Relaxed crystal structures

CdS2O7 (P21), relaxed in r2SCAN:
{"group": "P2_1", "cell": {"a": 5.115, "b": 8.637, "c": 7.304, "beta": 110.24}, "sites": [["Cd", "2a", 0.2005, 0.25, 0.2177], ["S", "2a", 0.7902, 0.4757, 0.4088], ["S", "2a", 0.5798, 0.069, 0.9758], ["O", "2a", 0.0211, 0.4506, 0.3404], ["O", "2a", 0.6291, 0.3374, 0.4082], ["O", "2a", 0.868, 0.5631, 0.5881], ["O", "2a", 0.5808, 0.5989, 0.2584], ["O", "2a", 0.3651, 0.0666, 0.0632], ["O", "2a", 0.7568, 0.2045, 0.0227], ["O", "2a", 0.7254, 0.9231, -0.0055]]}

CdSO4 (P3121), relaxed in r2SCAN:
{"group": "P3_121", "cell": {"a": 4.668, "c": 11.716}, "sites": [["Cd", "3a", 0.4172, 0, "1/3"], ["S", "3b", 0.2377, 0, "5/6"], ["O", "6c", 0.56, 0.6082, 0.3969], ["O", "6c", 0.2029, 0.2983, 0.8215]]}

ZnSO4 (P3121), relaxed in r2SCAN:
{"group": "P3_121", "cell": {"a": 4.891, "c": 11.342}, "sites": [["Zn", "3a", 0.4561, 0, "1/3"], ["S", "3b", 0.4513, 0, "5/6"], ["O", "6c", 0.4086, 0.3422, 0.3962], ["O", "6c", 0.4113, 0.2735, 0.8612]]}

CdCrO3(SO4) (P21), relaxed in r2SCAN:
{"group": "P2_1", "cell": {"a": 5.22, "b": 8.522, "c": 7.757, "beta": 107.78}, "sites": [["Cd", "2a", 0.2051, 0.25, 0.2074], ["Cr", "2a", 0.775, 0.4936, 0.3865], ["S", "2a", 0.5956, 0.073, 0.9929], ["O", "2a", 0.0451, 0.4542, 0.3367], ["O", "2a", 0.6134, 0.3357, 0.3959], ["O", "2a", 0.8412, 0.5934, 0.5702], ["O", "2a", 0.5558, 0.6111, 0.2103], ["O", "2a", 0.3911, 0.061, 0.0851], ["O", "2a", 0.7725, 0.2074, 0.0517], ["O", "2a", 0.739, 0.9256, 0.9988]]}

CdS2O7 (P-1), relaxed in r2SCAN:
{"group": "P-1", "cell": {"a": 6.623, "b": 6.67, "c": 8.057, "alpha": 84.19, "beta": 99.91, "gamma": 68.71}, "sites": [["Cd", "2i", 0.8753, 0.8018, 0.2262], ["S", "2i", 0.3183, 0.946, 0.2026], ["S", "2i", 0.964, 0.2586, 0.318], ["O", "2i", 0.2837, 0.1126, 0.0582], ["O", "2i", 0.1993, 0.805, 0.1687], ["O", "2i", 0.5486, 0.8284, 0.291], ["O", "2i", 0.2201, 0.0781, 0.3505], ["O", "2i", 0.9553, 0.4482, 0.2074], ["O", "2i", 0.9479, 0.2895, 0.4908], ["O", "2i", 0.8204, 0.1587, 0.2383]]}

CdSeSO7 (P-1), relaxed in r2SCAN:
{"group": "P-1", "cell": {"a": 6.648, "b": 6.854, "c": 8.166, "alpha": 84.31, "beta": 100.43, "gamma": 68.95}, "sites": [["Cd", "2i", 0.866, 0.8061, 0.2186], ["S", "2i", 0.3168, 0.9428, 0.2022], ["Se", "2i", 0.9493, 0.2641, 0.3156], ["O", "2i", 0.2887, 0.1073, 0.0634], ["O", "2i", 0.1869, 0.8162, 0.1623], ["O", "2i", 0.5462, 0.8169, 0.2868], ["O", "2i", 0.2296, 0.0665, 0.3511], ["O", "2i", 0.9412, 0.4655, 0.1895], ["O", "2i", 0.9379, 0.2993, 0.5068], ["O", "2i", 0.7847, 0.156, 0.2324]]}

CdMoO3(SO4) (P21), relaxed in r2SCAN:
{"group": "P2_1", "cell": {"a": 5.317, "b": 8.549, "c": 8.002, "beta": 107.06}, "sites": [["Cd", "2a", 0.2129, 0.25, 0.2084], ["Mo", "2a", 0.7768, 0.4978, 0.3816], ["S", "2a", 0.6089, 0.078, 0.9988], ["O", "2a", 0.0684, 0.4566, 0.3349], ["O", "2a", 0.6161, 0.3245, 0.3928], ["O", "2a", 0.8435, 0.599, 0.5769], ["O", "2a", 0.5463, 0.6181, 0.1964], ["O", "2a", 0.4112, 0.0667, 0.0918], ["O", "2a", 0.7869, 0.2098, 0.0542], ["O", "2a", 0.7416, 0.9294, -0.0028]]}

CdCrO3(SO4) (P21), relaxed in r2SCAN:
{"group": "P2_1", "cell": {"a": 5.159, "b": 8.553, "c": 7.632, "beta": 110.86}, "sites": [["Cd", "2a", 0.2224, 0.25, 0.2463], ["S", "2a", 0.8199, 0.4759, 0.4186], ["Cr", "2a", 0.571, 0.0719, 0.9717], ["O", "2a", 0.0676, 0.4514, 0.3717], ["O", "2a", 0.6606, 0.3324, 0.4042], ["O", "2a", 0.8858, 0.5536, 0.5985], ["O", "2a", 0.6332, 0.5964, 0.2739], ["O", "2a", 0.3725, 0.0646, 0.0929], ["O", "2a", 0.7849, 0.215, 0.0362], ["O", "2a", 0.73, 0.9093, -0.0137]]}

CdS2O7 (P-1), relaxed in r2SCAN:
{"group": "P-1", "cell": {"a": 6.729, "b": 6.797, "c": 7.187, "alpha": 67.64, "beta": 77.99, "gamma": 79.63}, "sites": [["Cd", "2i", 0.7559, 0.2326, 0.2499], ["S", "2i", 0.1677, 0.2429, 0.867], ["S", "2i", 0.2764, 0.1264, 0.2668], ["O", "2i", 0.2923, 0.4189, 0.7842], ["O", "2i", 0.9557, 0.3016, 0.9374], ["O", "2i", 0.1966, 0.1143, 0.7416], ["O", "2i", 0.2641, 0.0697, 0.0679], ["O", "2i", 0.4291, 0.2755, 0.1992], ["O", "2i", 0.3396, 0.9159, 0.4058], ["O", "2i", 0.0741, 0.2195, 0.3267]]}

CdCrO3(SO4) (P-1), relaxed in r2SCAN:
{"group": "P-1", "cell": {"a": 6.694, "b": 6.993, "c": 7.416, "alpha": 69.83, "beta": 74.96, "gamma": 78.82}, "sites": [["Cd", "2i", 0.756, 0.2253, 0.2933], ["Cr", "2i", 0.1609, 0.2484, 0.8653], ["S", "2i", 0.29, 0.1357, 0.2636], ["O", "2i", 0.2797, 0.4429, 0.723], ["O", "2i", 0.93, 0.3214, 0.9654], ["O", "2i", 0.1598, 0.0908, 0.7517], ["O", "2i", 0.2899, 0.1063, 0.0645], ["O", "2i", 0.4414, 0.2784, 0.2203], ["O", "2i", 0.3552, 0.9294, 0.3835], ["O", "2i", 0.0806, 0.2178, 0.3405]]}

CdCrO3(SO4) (P-1), relaxed in r2SCAN:
{"group": "P-1", "cell": {"a": 6.97, "b": 6.738, "c": 7.247, "alpha": 71.78, "beta": 72.95, "gamma": 79.49}, "sites": [["Cd", "2i", 0.7668, 0.2436, 0.2688], ["S", "2i", 0.1714, 0.2364, 0.8464], ["Cr", "2i", 0.2936, 0.1227, 0.2433], ["O", "2i", 0.2877, 0.4164, 0.7423], ["O", "2i", 0.965, 0.2947, 0.9482], ["O", "2i", 0.1838, 0.1062, 0.716], ["O", "2i", 0.2808, 0.0899, 0.0095], ["O", "2i", 0.4655, 0.2723, 0.204], ["O", "2i", 0.3374, 0.8962, 0.3921], ["O", "2i", 0.0761, 0.2323, 0.3278]]}

CdCrO3(SO4) (P-1), relaxed in r2SCAN:
{"group": "P-1", "cell": {"a": 6.802, "b": 6.686, "c": 8.084, "alpha": 85.16, "beta": 100.73, "gamma": 71.86}, "sites": [["Cd", "2i", 0.8717, 0.7838, 0.2404], ["Cr", "2i", 0.3064, 0.9569, 0.2056], ["S", "2i", 0.945, 0.2583, 0.3247], ["O", "2i", 0.2908, 0.1152, 0.0397], ["O", "2i", 0.1735, 0.8016, 0.1583], ["O", "2i", 0.5494, 0.8252, 0.2973], ["O", "2i", 0.1834, 0.1123, 0.3538], ["O", "2i", 0.9175, 0.4454, 0.2045], ["O", "2i", 0.9207, 0.3075, 0.4935], ["O", "2i", 0.8132, 0.1368, 0.2554]]}

CdCrO3(SO4) (P-1), relaxed in r2SCAN:
{"group": "P-1", "cell": {"a": 6.619, "b": 6.885, "c": 8.475, "alpha": 82.54, "beta": 102.74, "gamma": 72.1}, "sites": [["Cd", "2i", 0.864, 0.8157, 0.2099], ["S", "2i", 0.3257, 0.948, 0.2021], ["Cr", "2i", 0.9862, 0.2499, 0.3246], ["O", "2i", 0.3008, 0.1099, 0.0624], ["O", "2i", 0.1849, 0.8248, 0.1618], ["O", "2i", 0.555, 0.8175, 0.2816], ["O", "2i", 0.2531, 0.0644, 0.3383], ["O", "2i", 0.9511, 0.4727, 0.2157], ["O", "2i", 0.9752, 0.2637, 0.5098], ["O", "2i", 0.8109, 0.1538, 0.235]]}

CdCrO3(SO4) (P21), relaxed in LDA:
{"group": "P2_1", "cell": {"a": 5.101, "b": 8.268, "c": 7.694, "beta": 108.72}, "sites": [["Cd", "2a", 0.2096, 0.25, 0.2095], ["Cr", "2a", 0.7895, 0.4928, 0.3906], ["S", "2a", 0.5931, 0.0743, 0.993], ["O", "2a", 0.0687, 0.4561, 0.3445], ["O", "2a", 0.6272, 0.3283, 0.3945], ["O", "2a", 0.8536, 0.5924, 0.5777], ["O", "2a", 0.565, 0.6118, 0.2131], ["O", "2a", 0.3838, 0.0579, 0.0839], ["O", "2a", 0.7685, 0.2156, 0.053], ["O", "2a", 0.7467, 0.9249, 1.0004]]}
